Relaxed structures from a DFT study of these cases:
- an O vacancy with added H near the interface of amorphous Al2O3 on amorphous InGa3Zn2O8
- an O vacancy near the interface of amorphous Al2O3 on amorphous InGa3Zn2O8

They can include metastable forms and reference structures, such as a clean host or a free molecule. Learned potentials proposed many of the starting structures, and made any amorphous part.

A periodic cell (Al52Ga30HIn10O157Zn20, charge +3), relaxed in HSE06:
270
Lattice="11 0 0 0 11 0 0 0 25.3497" pbc="T T T"
Ga 8.299 4.032 0.246
O 7.872 9.392 0.198
O 5.469 7.15 0.321
O 0.29 9.921 0.272
In 2.522 3.883 0.376
Zn 7.57 0.333 0.66
Zn 3.613 0.696 0.717
Ga 5.511 5.247 0.895
Ga 3.43 7.328 0.946
Ga 9.584 9.111 0.936
O 5.887 3.248 1.142
O 3.661 5.457 1.09
O 8.916 5.585 1.065
O 1.526 7.737 1.164
In 10.986 6.218 1.292
O 8.984 2.94 1.558
O 0.37 1.026 1.739
O 3.019 2.337 1.671
Zn 10.927 2.899 1.689
O 3.298 10.13 1.755
Zn 1.458 9.696 1.898
O 9.012 10.585 2.111
O 6.302 0.401 2.15
O 9.883 7.837 2.345
O 0.714 4.505 2.365
Ga 6.099 2.147 2.577
O 6.004 5.609 2.687
Zn 8.286 6.485 2.728
O 3.986 7.82 2.684
O 7.204 8.091 2.878
Ga 10.326 0.394 3.142
Zn 8.701 3.761 3.257
Ga 5.638 7.355 3.349
In 7.315 10.064 3.432
Ga 2.874 2.064 3.461
Ga 3.893 9.942 3.459
O 0.414 9.868 3.609
O 4.706 2.603 3.81
Zn 4.816 4.637 3.838
O 0.966 6.77 3.84
O 7.349 2.494 3.874
Ga 10.73 8.114 3.982
Ga 1.301 4.865 4.078
O 2.918 0.405 4.152
Zn 2.82 7.177 4.2
O 10.07 1.866 4.264
O 8.694 5.339 4.263
O 5.468 9.766 4.376
O 1.814 3.011 4.576
O 3.153 5.278 4.604
O 8.665 10.694 4.916
O 3.017 8.928 4.973
Zn 1.662 10.354 5.137
Ga 8.369 1.565 5.153
O 5.248 7.256 5.158
Ga 5.523 2.525 5.519
O 5.966 4.319 5.543
O 10.093 8.064 5.669
O 0.577 4.766 5.821
Zn 10.74 2.973 5.867
O 6.683 1.194 5.993
Ga 4.639 8.856 5.956
In 7.856 5.057 6.195
O 8.786 2.928 6.433
Zn 4.859 5.852 6.364
In 2.479 3.874 6.509
O 4.114 2.463 6.714
Zn 10.838 6.39 6.652
In 9.195 9.622 6.703
O 0.773 10.285 6.789
O 4.604 10.449 6.987
Ga 6.379 10.872 7.224
O 1 2.544 7.448
O 7.176 9.242 7.352
O 9.228 5.807 7.466
O 6.346 6.035 7.633
O 1.363 7.11 7.642
O 3.68 5.091 7.677
Zn 1.535 0.699 7.809
O 4.296 8.099 7.772
O 9.03 0.346 7.965
Ga 0.973 8.821 7.958
Ga 4.512 1.927 8.419
In 8.158 2.252 8.417
O 6.208 1.158 8.597
O 10.181 8.996 8.559
Zn 3.003 6.697 8.68
Ga 3.929 9.821 8.668
In 6.192 7.825 8.791
O 3.225 0.731 8.88
Ga 5.505 4.833 8.915
O 7.183 3.997 9.021
Ga 0.43 2.787 9.245
Zn 8.878 5.135 9.22
O 2.179 9.448 9.165
O 9.709 3.265 9.501
O 0.393 0.882 9.645
O 4.547 3.296 9.633
Ga 9.749 10.908 9.687
O 1.676 3.999 9.847
O 4.804 6.287 9.891
Ga 9.509 7.916 9.906
O 5.349 9.694 9.939
O 7.795 7.286 9.964
O 10.186 6.289 10.326
Zn 6.53 0.392 10.417
O 8.381 1.023 10.421
Zn 2.092 0.104 10.457
Ga 3.139 3.344 10.81
O 2.324 6.928 10.855
O 9.735 9.454 11.002
In 0.821 5.454 11.22
O 2.525 1.785 11.557
In 9.12 2.612 11.652
Zn 7.672 6.235 11.67
Ga 4.166 6.383 11.686
O 2.805 9.963 11.811
O 5.516 0.969 11.928
O 10.953 3.652 11.954
Zn 4.68 10.194 11.959
O 8.142 4.458 12.149
O 3.48 4.642 12.071
Ga 2.148 8.328 12.127
O 5.883 6.745 12.336
O 10.432 1.173 12.587
Ga 1.264 1.527 12.808
Ga 9.726 8.925 12.783
O 8.287 7.78 12.955
O 0.502 8.222 13.038
O 3.46 7.486 13.153
Ga 6.174 1.754 13.417
O 0.757 5.602 13.409
O 7.969 2.148 13.495
Ga 6.516 8.014 13.49
O 5.819 9.733 13.555
Al 0.053 4.039 13.659
O 5.893 3.549 13.831
Al 7.758 3.984 13.815
Zn 4.106 4.176 13.787
O 1.184 0.062 13.997
O 1.199 2.785 14.155
Ga 10.373 0.578 14.33
O 9.537 9.937 14.305
Al 0.65 7.029 14.385
O 9.567 4.033 14.594
O 7.413 5.494 14.815
O 5.224 1.142 15.011
Al 3.712 7.555 14.988
O 3.439 9.476 15.016
Al 5.015 10.348 15.011
O 4.13 5.679 15.146
O 5.671 7.541 15.134
O 10.215 7.278 15.338
O 2.043 6.873 15.43
Al 1.959 10.419 15.448
O 3.282 3.409 15.608
Al 5.823 5.609 15.69
Al 8.695 6.408 15.722
O 10.374 1.655 15.936
Al 1.659 2.58 15.893
Al 9.695 9.048 15.903
Al 2.54 5.17 15.952
O 2.354 0.993 16.136
O 8.13 8.086 16.094
Al 4.757 2.513 16.186
O 0.841 4.231 16.189
O 0.479 9.651 16.195
Al 9.924 3.638 16.336
O 5.81 3.928 16.547
H 7.618 10.332 16.452
O 5.643 9.795 16.596
O 8.548 10.564 16.558
Al 6.462 8.1 16.717
O 8.191 2.715 16.779
O 8.962 5.102 16.939
Al 8.973 1.204 16.994
O 4.056 7.68 17.148
O 6.606 6.255 17.199
Al 7.368 4.174 17.358
O 2.772 10.118 17.536
O 4.433 1.696 17.742
O 2.672 5.28 17.7
Al 4.281 9.317 17.701
O 1.646 2.533 17.901
Al 1.038 9.523 17.924
Al 2.657 0.931 17.992
O 10.356 3.415 18.192
Al 1.214 4.342 18.282
Al 2.911 6.92 18.273
O 1.451 7.871 18.367
O 10.29 9.069 18.415
O 6.715 8.409 18.464
O 9.508 0.9 18.623
O 0.125 5.697 18.605
O 0.957 0.216 18.664
Al 0.06 1.854 18.714
Al 7.24 6.713 18.873
Al 9.486 4.998 18.964
Al 10.73 7.381 19.044
O 7.558 4.579 19.074
O 8.967 6.773 19.072
Al 4.919 1.566 19.437
O 4.597 9.424 19.443
Al 9.542 10.303 19.434
Al 6.386 9.649 19.723
O 3.329 0.788 19.822
O 3.589 6.748 19.906
O 6.103 0.441 20.105
O 1.906 4.252 20.089
O 6.08 6.309 20.134
O 5.901 2.832 20.229
O 8.077 9.892 20.197
O 0.545 1.909 20.394
Al 6.226 4.575 20.523
O 1.927 9.596 20.518
Al 1.024 0.158 20.552
O 9.844 4.679 20.697
O 0.105 7.405 20.778
Al 3.603 10.12 20.788
Al 2.968 5.431 20.87
O 10.421 10.484 20.916
Al 4.997 7.433 21.013
Al 1.403 3.061 21.303
O 6.253 8.738 21.306
O 4.41 4.559 21.424
Al 6.763 1.639 21.452
Al 0.09 5.759 21.593
Al 1.625 8.104 21.562
O 3.62 8.464 21.836
O 8.366 2.382 21.941
Al 7.722 9.577 21.902
O 7.224 4.846 22.035
O 1.873 6.287 21.953
Al 8.901 4.23 22.123
O 1.173 0.314 22.325
O 2.761 2.449 22.287
O 0.531 4.042 22.433
O 4.027 10.975 22.39
O 7.055 0.105 22.589
Al 4.255 3.305 22.639
Al 10.679 10.233 22.678
O 5.698 2.301 22.798
O 5.147 6.716 22.779
O 9.154 9.076 22.788
O 9.81 5.939 22.863
Al 2.608 0.833 23.064
O 0.816 8.807 23.061
Al 6.588 5.861 23.341
Al 4.252 8.1 23.468
Al 5.471 10.947 23.456
Al 8.812 1.798 23.572
Al 9.327 7.466 23.571
O 10.087 0.596 23.912
O 9.326 3.61 23.931
O 7.595 7.2 23.909
O 5.508 9.248 24.022
Al 0.092 4.03 24.1
O 4.171 3.529 24.383
O 2.936 8.043 24.59
O 2.2 0.582 24.716
Al 5.781 2.579 24.739
O 6.663 4.694 24.727
O 7.567 1.915 24.818
Al 1.095 8.402 24.797
O 5.154 0.884 24.902
O 0.959 5.21 25.034
O 10.319 7.719 25.014
Al 6.652 8.277 24.997
O 0.625 2.651 25.075
Al 0.5 0.788 25.256

A periodic cell (Al52Ga30HIn10O157Zn20, charge +1), relaxed in HSE06:
270
Lattice="11 0 0 0 11 0 0 0 25.3497" pbc="T T T"
O 7.864 9.359 0.198
Ga 8.332 3.954 0.268
O 0.275 9.906 0.275
In 2.525 3.896 0.408
Zn 7.505 0.292 0.643
O 5.578 7.189 0.598
Zn 3.584 0.68 0.685
Ga 5.532 5.247 0.936
Ga 9.579 9.088 0.924
Ga 3.454 7.346 0.958
O 3.68 5.473 1.091
O 8.952 5.52 1.092
O 1.528 7.727 1.15
O 5.816 3.2 1.186
In 10.993 6.205 1.236
O 8.991 2.881 1.61
O 0.338 1.002 1.748
O 2.981 2.305 1.674
Zn 10.938 2.888 1.679
O 3.277 10.112 1.739
Zn 1.432 9.684 1.895
O 8.983 10.54 2.128
O 6.29 0.357 2.173
O 0.761 4.494 2.325
O 9.884 7.796 2.319
Ga 6.055 2.098 2.606
O 3.953 7.814 2.729
O 5.991 5.54 2.757
Zn 8.301 6.399 2.755
O 7.252 8.008 3.047
Ga 10.279 0.383 3.144
Zn 8.709 3.632 3.33
Ga 5.625 7.31 3.343
Ga 2.837 2.02 3.461
Ga 3.854 9.882 3.451
In 7.297 10.014 3.453
O 0.372 9.841 3.597
O 4.663 2.544 3.846
O 7.28 2.424 3.946
Zn 4.797 4.584 3.9
O 0.952 6.74 3.865
Ga 10.706 8.081 3.968
O 2.869 0.355 4.137
Ga 1.275 4.83 4.067
O 9.992 1.851 4.283
O 8.684 5.238 4.298
Zn 2.811 7.14 4.26
O 5.431 9.732 4.365
O 1.766 2.966 4.566
O 3.114 5.222 4.638
O 8.638 10.662 4.945
O 2.972 8.909 5.002
Zn 1.608 10.32 5.126
Ga 8.3 1.5 5.233
O 5.165 7.21 5.154
Ga 5.487 2.445 5.556
O 5.909 4.254 5.608
O 10.051 8.02 5.653
O 0.528 4.711 5.805
Zn 10.679 2.938 5.886
Ga 4.628 8.841 5.96
O 6.64 1.139 6.121
In 7.801 4.984 6.211
Zn 4.804 5.851 6.419
O 8.744 2.852 6.509
In 2.439 3.858 6.504
Zn 10.761 6.33 6.615
O 4.045 2.435 6.722
In 9.114 9.564 6.718
O 0.597 10.282 6.721
O 4.556 10.429 6.979
O 7.101 9.155 7.245
Ga 6.323 10.806 7.405
O 0.95 2.499 7.46
O 9.189 5.713 7.47
O 1.303 7.052 7.57
O 3.611 5.078 7.718
O 6.31 5.989 7.657
Zn 1.482 0.628 7.756
O 4.234 8.034 7.76
Ga 0.844 8.754 7.832
O 8.827 0.257 8.096
Ga 4.427 1.912 8.434
In 8.039 2.225 8.511
O 10.098 8.883 8.533
Ga 3.87 9.768 8.646
O 6.115 1.171 8.704
Zn 2.913 6.695 8.705
In 6.178 7.801 8.787
O 3.136 0.715 8.86
Ga 5.454 4.819 8.966
O 2.064 9.468 8.951
O 7.131 3.996 9.105
Ga 0.369 2.75 9.239
Zn 8.798 5.148 9.252
O 9.652 3.227 9.555
O 4.47 3.287 9.643
O 5.489 9.697 9.616
O 0.247 0.865 9.686
Ga 9.583 10.93 9.798
O 1.601 3.948 9.901
O 4.831 6.291 9.944
O 7.779 7.234 9.993
Ga 9.481 7.906 9.974
Zn 1.909 0.014 10.336
O 10.127 6.255 10.374
Zn 6.286 0.261 10.566
O 8.225 1.023 10.582
O 2.276 6.878 10.8
Ga 3.089 3.325 10.852
O 9.729 9.476 11.038
In 0.762 5.414 11.248
O 2.962 9.808 11.361
O 2.441 1.72 11.517
In 9.146 2.608 11.694
Ga 4.243 6.399 11.732
Zn 7.708 6.235 11.764
Ga 2.197 8.331 12.026
O 5.359 1.03 12.089
O 10.911 3.624 12.093
O 3.571 4.625 12.076
O 8.074 4.375 12.208
O 5.951 6.837 12.408
Zn 3.683 0.187 12.483
O 10.327 1.059 12.808
Ga 1.111 1.484 12.834
Ga 9.783 9.088 12.895
O 8.391 7.857 12.982
O 0.572 8.334 13.032
O 3.465 7.503 13.114
O 0.741 5.652 13.359
Ga 6.611 8.185 13.494
O 2.014 0.043 13.569
Ga 6.232 1.631 13.569
O 8.058 1.973 13.744
Zn 4.211 4.154 13.788
O 6.21 9.941 13.763
O 6.004 3.461 13.913
Al 7.784 4.013 13.912
Al 0.135 4.078 13.85
O 1.341 2.793 14.033
Al 0.745 7.081 14.324
O 9.624 10.041 14.5
Ga 9.524 0.957 14.564
O 9.515 4.012 14.61
O 7.465 5.568 14.834
Al 3.787 7.586 14.983
O 3.628 9.481 14.994
O 5.247 1.168 15.116
O 4.202 5.729 15.079
Al 5.205 10.359 15.111
O 5.785 7.618 15.161
Al 2.141 10.479 15.224
O 10.334 7.262 15.329
O 2.111 6.893 15.379
O 3.294 3.448 15.514
Al 5.867 5.781 15.699
Al 8.772 6.467 15.736
Al 1.516 2.547 15.803
Al 2.546 5.147 15.846
O 10.576 1.907 15.883
O 0.831 4.31 15.87
H 8.295 0.373 16.038
Al 9.996 8.971 15.968
O 0.754 9.613 15.997
O 2.329 1.001 16.062
Al 4.78 2.668 16.148
O 8.328 8.196 16.135
Al 9.844 3.549 16.378
O 5.815 4.103 16.548
Al 6.681 8.247 16.74
O 5.679 9.749 16.678
O 8.131 2.82 16.923
O 9.016 5.155 16.947
O 4.009 7.658 17.088
O 6.726 6.378 17.209
Al 7.36 4.367 17.374
Al 8.025 1.163 17.483
O 2.912 10.207 17.543
O 2.622 5.252 17.602
O 4.399 1.927 17.673
Al 4.313 9.262 17.686
Al 1.187 9.62 17.741
O 1.615 2.579 17.774
Al 2.753 1.048 17.9
Al 2.825 6.9 18.144
O 10.261 9.131 18.068
O 10.398 3.48 18.188
Al 1.237 4.327 18.331
O 1.453 7.98 18.291
O 6.643 0.564 18.386
O 9.464 0.842 18.462
Al 0.015 1.812 18.511
O 6.901 8.509 18.508
O 0.97 0.207 18.561
O 0.198 5.752 18.562
Al 9.546 5.066 18.929
Al 7.315 6.794 18.94
Al 10.806 7.443 18.974
O 7.585 4.742 19.092
O 9.06 6.862 19.086
Al 5.243 1.514 19.207
Al 9.599 10.296 19.327
O 4.689 9.327 19.443
Al 6.512 9.974 19.553
O 3.445 0.916 19.65
O 3.529 6.77 19.753
O 1.932 4.265 20.072
O 6.038 6.389 20.113
O 0.565 1.902 20.226
O 6.086 2.809 20.185
O 8.135 10.197 20.244
Al 1.11 0.163 20.451
Al 6.233 4.62 20.529
O 5.686 0.359 20.607
Al 4.96 7.768 20.568
O 2.21 9.747 20.585
O 9.888 4.725 20.654
O 0.252 7.481 20.696
Al 3.88 10.494 20.7
Al 3.026 5.471 20.822
O 10.585 10.301 20.751
Al 1.385 3.027 21.235
O 6.342 8.785 21.223
O 4.448 4.545 21.355
Al 0.146 5.814 21.543
Al 1.801 8.168 21.518
Al 6.691 1.676 21.558
O 3.719 8.255 21.819
O 1.909 6.272 21.926
Al 7.71 9.648 21.882
O 8.365 2.369 21.954
O 7.28 4.866 22.02
Al 8.96 4.223 22.088
O 1.09 0.43 22.251
O 2.757 2.455 22.252
O 0.494 3.984 22.386
O 3.965 10.945 22.502
Al 4.225 3.357 22.649
Al 10.715 10.217 22.577
O 7.083 0.129 22.74
O 9.177 9.083 22.711
O 9.867 5.979 22.803
O 5.703 2.42 22.854
Al 2.542 0.84 23.049
O 0.899 8.853 23.021
O 5.101 6.429 23.256
Al 6.651 5.774 23.407
Al 4.283 7.922 23.439
Al 9.342 7.479 23.526
Al 5.444 10.839 23.505
Al 8.778 1.756 23.574
O 10.07 0.562 23.892
O 9.333 3.612 23.927
O 7.649 7.143 23.947
O 5.511 9.136 24.009
Al 0.106 3.983 24.067
O 4.114 3.479 24.41
O 2.97 8.043 24.598
O 2.15 0.561 24.701
Al 5.761 2.575 24.764
O 6.705 4.625 24.81
Al 1.13 8.414 24.767
O 5.186 0.842 24.927
O 7.58 1.936 24.869
O 0.969 5.174 24.997
O 10.345 7.72 24.966
Al 6.66 8.204 25.005
O 0.593 2.62 25.081
Al 0.455 0.764 25.247

A periodic cell (Al52Ga30In10O158Zn20), relaxed in r2SCAN:
270
Lattice="11 0 0 0 11 0 0 0 25.3497" pbc="T T T"
Ga 8.285 4.009 0.247
O 7.872 9.413 0.16
O 0.296 9.928 0.249
O 5.454 7.154 0.319
In 2.488 3.888 0.433
Zn 7.615 0.366 0.679
Zn 3.629 0.677 0.727
Ga 5.499 5.242 0.901
Ga 9.58 9.118 0.919
O 8.928 5.565 1.044
Ga 3.43 7.353 0.955
O 5.879 3.25 1.135
O 3.651 5.473 1.107
O 1.531 7.758 1.165
In 0.013 6.212 1.332
O 8.974 2.898 1.543
O 3.05 2.306 1.668
O 3.313 10.062 1.685
O 0.388 0.984 1.774
Zn 10.907 2.85 1.753
Zn 1.444 9.743 1.907
O 6.283 0.397 2.123
O 9.014 10.605 2.064
O 0.823 4.436 2.301
O 9.864 7.842 2.325
Ga 6.08 2.144 2.577
O 6.016 5.598 2.689
Zn 8.275 6.473 2.7
O 3.985 7.806 2.712
O 7.19 8.092 2.8
Ga 10.293 0.367 3.204
Zn 8.753 3.741 3.264
Ga 5.654 7.345 3.374
Ga 3.891 9.864 3.412
In 7.316 10.065 3.424
Ga 2.874 2.033 3.462
O 0.419 9.84 3.613
O 0.944 6.712 3.728
O 4.694 2.591 3.817
O 7.344 2.523 3.851
Zn 4.823 4.632 3.856
Ga 10.726 8.079 3.967
O 2.918 0.343 4.091
Ga 1.312 4.811 4.06
O 10.061 1.967 4.198
O 8.733 5.353 4.231
Zn 2.781 7.148 4.211
O 5.464 9.721 4.354
O 1.809 2.97 4.582
O 3.146 5.266 4.606
O 8.789 10.736 4.814
O 3.009 8.885 4.983
Ga 8.37 1.594 5.128
Zn 1.68 10.343 5.144
O 5.298 7.228 5.185
Ga 5.523 2.511 5.531
O 5.964 4.311 5.541
O 10.109 8.016 5.658
O 0.571 4.77 5.802
O 6.681 1.129 5.907
Zn 10.736 2.971 5.872
Ga 4.644 8.83 5.962
In 7.88 5.088 6.18
O 8.767 2.951 6.418
Zn 4.874 5.83 6.393
In 2.48 3.883 6.539
O 4.103 2.44 6.717
Zn 10.85 6.378 6.671
In 9.239 9.634 6.669
O 0.774 10.266 6.786
O 4.6 10.439 6.974
Ga 6.388 10.857 7.204
O 7.194 9.224 7.309
O 0.985 2.541 7.441
O 9.248 5.812 7.505
O 6.376 6.008 7.649
O 1.402 7.078 7.637
O 3.713 5.084 7.725
Zn 1.538 0.698 7.79
O 4.298 8.082 7.78
O 9.054 0.359 7.936
Ga 0.998 8.794 7.961
Ga 4.508 1.927 8.434
In 8.162 2.269 8.413
O 10.199 8.975 8.536
O 6.214 1.159 8.563
Zn 3.027 6.695 8.72
Ga 3.929 9.814 8.665
In 6.224 7.825 8.786
O 3.222 0.718 8.89
Ga 5.528 4.821 8.96
O 7.201 3.998 9.142
O 2.186 9.418 9.197
Ga 0.445 2.779 9.253
Zn 8.87 5.146 9.262
O 9.724 3.277 9.506
O 0.407 0.873 9.65
O 4.571 3.272 9.68
Ga 9.754 10.901 9.666
O 1.721 3.976 9.844
O 4.85 6.296 9.927
Ga 9.54 7.896 9.886
O 5.353 9.693 9.949
O 7.818 7.271 9.985
O 10.222 6.276 10.336
Zn 6.542 0.37 10.383
O 8.375 1.016 10.401
Zn 2.083 0.095 10.463
Ga 3.163 3.316 10.858
O 2.37 6.942 10.853
O 9.763 9.445 10.978
In 0.868 5.427 11.207
O 2.527 1.762 11.601
In 9.093 2.628 11.625
Zn 7.662 6.256 11.69
Ga 4.176 6.401 11.708
O 2.809 9.994 11.847
O 5.515 0.992 11.878
O 10.963 3.612 11.95
Zn 4.696 10.208 11.921
O 3.471 4.658 12.094
Ga 2.174 8.343 12.13
O 8.18 4.498 12.173
O 5.877 6.738 12.418
O 10.371 1.141 12.552
Ga 9.728 8.92 12.742
Ga 1.202 1.495 12.793
O 8.26 7.812 12.953
O 0.512 8.196 13.014
O 3.46 7.493 13.199
Ga 6.164 1.783 13.372
O 0.822 5.538 13.384
O 7.972 2.145 13.516
Ga 6.498 8.049 13.54
O 5.768 9.779 13.573
O 5.923 3.587 13.724
Al 0.035 4.016 13.658
Al 7.747 4.015 13.827
Zn 4.192 4.292 13.804
O 1.081 0.036 14.001
O 1.129 2.729 14.172
Ga 10.26 0.608 14.32
Al 0.699 6.974 14.322
O 9.526 9.902 14.278
O 9.545 4.053 14.598
O 7.399 5.538 14.829
O 5.122 1.228 14.931
O 3.354 9.489 14.979
Al 4.872 10.452 14.963
Al 3.703 7.601 15.075
O 4.201 5.76 15.187
O 10.249 7.178 15.245
O 5.799 7.722 15.292
O 2.038 6.84 15.423
Al 1.887 10.402 15.423
O 3.263 3.443 15.57
Al 8.728 6.353 15.74
Al 5.872 5.786 15.801
Al 9.844 8.926 15.79
O 10.243 1.655 15.93
Al 1.656 2.584 15.886
Al 2.557 5.165 15.945
O 2.317 0.968 16.12
Al 4.736 2.549 16.174
O 0.837 4.222 16.195
O 8.277 8.041 16.16
O 0.55 9.499 16.214
Al 9.841 3.559 16.344
O 5.787 3.926 16.503
O 7.702 10.617 16.535
Al 6.804 8.893 16.582
O 5.381 10.002 16.601
O 9.165 10.349 16.734
O 8.141 2.716 16.803
Al 8.801 1.112 16.994
O 8.992 5.072 16.963
O 3.929 7.668 17.105
O 6.687 6.04 17.335
Al 7.312 4.21 17.401
O 2.735 10.112 17.611
O 4.374 1.736 17.733
O 2.66 5.238 17.7
Al 4.226 9.267 17.712
O 1.618 2.509 17.886
Al 2.617 0.922 17.983
Al 1.041 9.481 17.987
O 10.357 3.415 18.199
Al 1.16 4.324 18.243
Al 2.883 6.872 18.273
O 6.696 8.558 18.337
O 1.448 7.822 18.431
O 0.097 5.69 18.632
O 10.36 9.051 18.588
O 0.884 0.216 18.665
O 9.393 0.953 18.668
Al 10.987 1.842 18.708
Al 7.222 6.889 18.777
Al 9.448 4.969 18.974
O 8.927 6.772 19.096
Al 10.711 7.36 19.105
O 7.635 4.385 19.152
Al 4.872 1.595 19.421
Al 9.53 10.337 19.437
O 4.575 9.379 19.461
Al 6.357 9.7 19.712
O 3.299 0.779 19.822
O 3.61 6.723 19.889
O 6.065 0.463 20.086
O 1.902 4.247 20.082
O 6.131 6.347 20.074
O 5.836 2.85 20.238
O 8.058 9.888 20.179
O 0.518 1.921 20.388
Al 6.305 4.592 20.455
O 1.885 9.599 20.516
Al 0.988 0.173 20.556
O 9.867 4.672 20.716
O 0.076 7.389 20.838
Al 3.57 10.113 20.782
Al 2.969 5.42 20.863
Al 5.001 7.427 20.979
O 10.371 10.542 20.953
Al 1.4 3.06 21.295
O 6.247 8.743 21.284
Al 6.734 1.659 21.435
O 4.413 4.591 21.437
Al 0.097 5.739 21.624
Al 1.61 8.101 21.571
O 3.601 8.459 21.821
O 8.346 2.381 21.926
Al 7.722 9.574 21.887
O 7.228 4.862 22.017
O 1.885 6.286 21.955
Al 8.893 4.222 22.117
O 1.175 0.325 22.329
O 2.772 2.446 22.265
O 4.022 10.967 22.382
O 0.559 4.034 22.458
O 7.042 0.105 22.568
Al 4.249 3.332 22.637
Al 10.668 10.244 22.694
O 5.691 2.32 22.797
O 5.156 6.727 22.754
O 9.146 9.065 22.785
O 9.807 5.922 22.89
Al 2.614 0.844 23.068
O 0.817 8.822 23.063
Al 6.582 5.857 23.33
Al 4.244 8.092 23.45
Al 5.467 10.938 23.452
Al 8.798 1.794 23.56
Al 9.319 7.455 23.58
O 10.074 0.596 23.915
O 9.322 3.594 23.913
O 7.584 7.194 23.918
O 5.5 9.24 24.012
Al 0.082 4.029 24.119
O 4.148 3.539 24.387
O 2.929 8.029 24.571
O 2.202 0.597 24.721
Al 5.76 2.587 24.733
O 6.648 4.686 24.708
O 7.55 1.92 24.805
Al 1.095 8.401 24.799
O 5.135 0.889 24.882
O 0.951 5.236 25.02
O 10.319 7.721 25.011
Al 6.646 8.283 25.008
O 0.599 2.647 25.101
Al 0.501 0.791 25.277
